Relaxed structures: Pmmn Ag3Sn(100) on Pm-3m YPd3(111)

2 cells of Ag3Sn(100) on 2 of YPd3(111), with [010] along [10-1]; the film is strained by −3.2% and −4.1% in the plane and +4.9% along its normal. The learned potential PET-MAD placed the film on the substrate, for up to three pairs of terminations. DFT then relaxed up to 6 Å on each side of the interface, with the rest of the substrate held and the rest of the film rigid, and the same atoms of each slab alone.

The interface (30 Ag, 30 Pd, 10 Sn and 10 Y atoms), relaxed in r2SCAN+rVV10:
80
Lattice="5.7742 0 0 0 10.0012 0 0 0 35.84" pbc="T T F"
Y 0.001 3.341 6.902
Y 2.888 8.342 6.902
Pd 1.441 0.837 7.012
Pd 4.325 0.841 7.011
Pd 2.886 3.338 7.011
Pd 1.438 5.841 7.011
Pd 4.328 5.838 7.012
Pd 5.773 8.339 7.011
Y 5.77 0.002 9.311
Pd 1.431 2.51 9.292
Pd 4.341 2.512 9.292
Y 2.882 5.003 9.311
Pd 5.771 4.99 9.293
Pd 1.454 7.513 9.292
Pd 4.318 7.51 9.292
Pd 2.884 9.991 9.293
Pd 0 1.667 11.649
Y 2.887 1.667 11.649
Pd 1.444 4.167 11.649
Pd 4.331 4.167 11.649
Y 0 6.668 11.649
Pd 2.887 6.668 11.649
Pd 1.444 9.168 11.649
Pd 4.331 9.168 11.649
Pd 1.458 0.839 13.979
Pd 4.315 0.839 13.978
Pd 2.886 3.333 13.989
Y 5.773 3.337 14.004
Pd 1.435 5.839 14.005
Pd 4.338 5.84 14.005
Y 2.886 8.333 14.019
Pd 5.773 8.31 13.993
Y 5.773 0.014 16.177
Y 2.887 5.001 16.232
Pd 2.886 0.022 16.397
Pd 1.51 2.449 16.373
Pd 4.261 2.448 16.372
Pd 5.773 5.059 16.405
Pd 1.4 7.473 16.403
Pd 4.372 7.473 16.404
Sn 5.771 3.247 18.456
Ag 2.883 8.229 18.681
Ag 1.453 0.746 18.815
Ag 4.315 0.746 18.815
Ag 2.884 3.204 18.822
Sn 5.77 8.18 18.771
Ag 1.439 5.741 18.858
Ag 4.329 5.742 18.859
Ag 1.417 2.431 21.247
Ag 4.344 2.43 21.25
Sn 2.881 4.924 21.268
Ag 5.769 4.94 21.296
Ag 1.436 7.431 21.268
Ag 4.328 7.431 21.268
Sn 2.881 9.941 21.274
Ag 5.769 9.962 21.265
Ag 1.443 0.749 23.773
Ag 4.318 0.744 23.773
Ag 2.886 3.215 23.773
Sn 5.769 3.231 23.772
Ag 1.443 5.75 23.773
Ag 4.318 5.744 23.773
Ag 2.886 8.216 23.773
Sn 5.769 8.232 23.772
Sn 2.882 4.926 26.247
Sn 2.882 9.927 26.247
Ag 1.411 2.413 26.291
Ag 4.351 2.413 26.295
Ag 5.769 4.898 26.281
Ag 1.411 7.414 26.291
Ag 4.351 7.414 26.295
Ag 5.769 9.899 26.281
Ag 1.433 0.723 28.72
Ag 4.329 0.722 28.721
Ag 1.433 5.723 28.72
Ag 4.329 5.722 28.721
Ag 2.881 3.207 28.772
Ag 2.881 8.207 28.772
Sn 5.768 3.208 28.968
Sn 5.768 8.208 28.968

The slab of Pm-3m YPd3(111) alone (30 Pd and 10 Y atoms), relaxed in r2SCAN+rVV10:
40
Lattice="5.7742 0 0 0 10.0012 0 0 0 23.04" pbc="T T F"
Y 0.001 3.341 6.77
Y 2.888 8.342 6.77
Pd 1.441 0.837 6.879
Pd 4.325 0.841 6.879
Pd 2.886 3.338 6.879
Pd 1.438 5.841 6.879
Pd 4.328 5.838 6.879
Pd 5.773 8.339 6.879
Y 5.77 0.002 9.179
Pd 1.431 2.51 9.16
Pd 4.341 2.512 9.16
Y 2.882 5.003 9.179
Pd 5.771 4.99 9.16
Pd 1.454 7.513 9.16
Pd 4.318 7.51 9.16
Pd 2.884 9.991 9.16
Pd 0 1.667 11.516
Y 2.887 1.667 11.516
Pd 1.444 4.167 11.516
Pd 4.331 4.167 11.516
Y 0 6.668 11.516
Pd 2.887 6.668 11.516
Pd 1.444 9.168 11.516
Pd 4.331 9.168 11.516
Pd 1.434 0.825 13.868
Pd 4.34 0.825 13.868
Y 0 3.33 13.858
Pd 2.887 3.347 13.868
Pd 1.453 5.825 13.868
Pd 4.321 5.826 13.868
Pd 0 8.348 13.868
Y 2.887 8.331 13.858
Pd 2.887 0.009 16.157
Pd 1.455 2.487 16.157
Pd 4.319 2.487 16.157
Pd 0 5.01 16.157
Y 2.888 4.995 16.234
Pd 1.432 7.488 16.157
Pd 4.343 7.488 16.157
Y 0 9.996 16.234

The strained slab of Pmmn Ag3Sn(100) alone (30 Ag and 10 Sn atoms), relaxed in r2SCAN+rVV10:
40
Lattice="5.7742 0 0 0 10.0012 0 0 0 24" pbc="T T F"
Sn 5.762 3.227 6.875
Sn 5.762 8.228 6.875
Ag 1.426 0.739 7.013
Ag 4.322 0.738 7.013
Ag 2.874 3.223 6.967
Ag 1.426 5.739 7.014
Ag 4.322 5.739 7.013
Ag 2.874 8.223 6.967
Ag 1.419 2.437 9.482
Ag 4.336 2.437 9.48
Ag 5.763 4.945 9.499
Sn 2.876 4.95 9.511
Ag 1.419 7.438 9.483
Ag 4.336 7.438 9.48
Ag 5.763 9.946 9.499
Sn 2.876 9.951 9.511
Ag 1.438 0.766 12
Ag 4.313 0.761 11.999
Ag 2.881 3.232 12
Sn 5.765 3.248 11.999
Ag 1.438 5.767 12
Ag 4.313 5.761 11.999
Ag 2.881 8.233 12
Sn 5.765 8.249 11.999
Ag 1.406 2.43 14.518
Ag 4.346 2.43 14.522
Sn 2.877 4.943 14.474
Ag 5.764 4.915 14.508
Ag 1.406 7.431 14.518
Ag 4.346 7.431 14.522
Sn 2.877 9.944 14.474
Ag 5.764 9.916 14.508
Ag 1.429 0.74 16.947
Ag 4.324 0.739 16.948
Ag 1.429 5.74 16.947
Ag 4.324 5.739 16.948
Ag 2.876 3.224 16.999
Ag 2.876 8.224 16.999
Sn 5.763 3.225 17.195
Sn 5.763 8.225 17.195
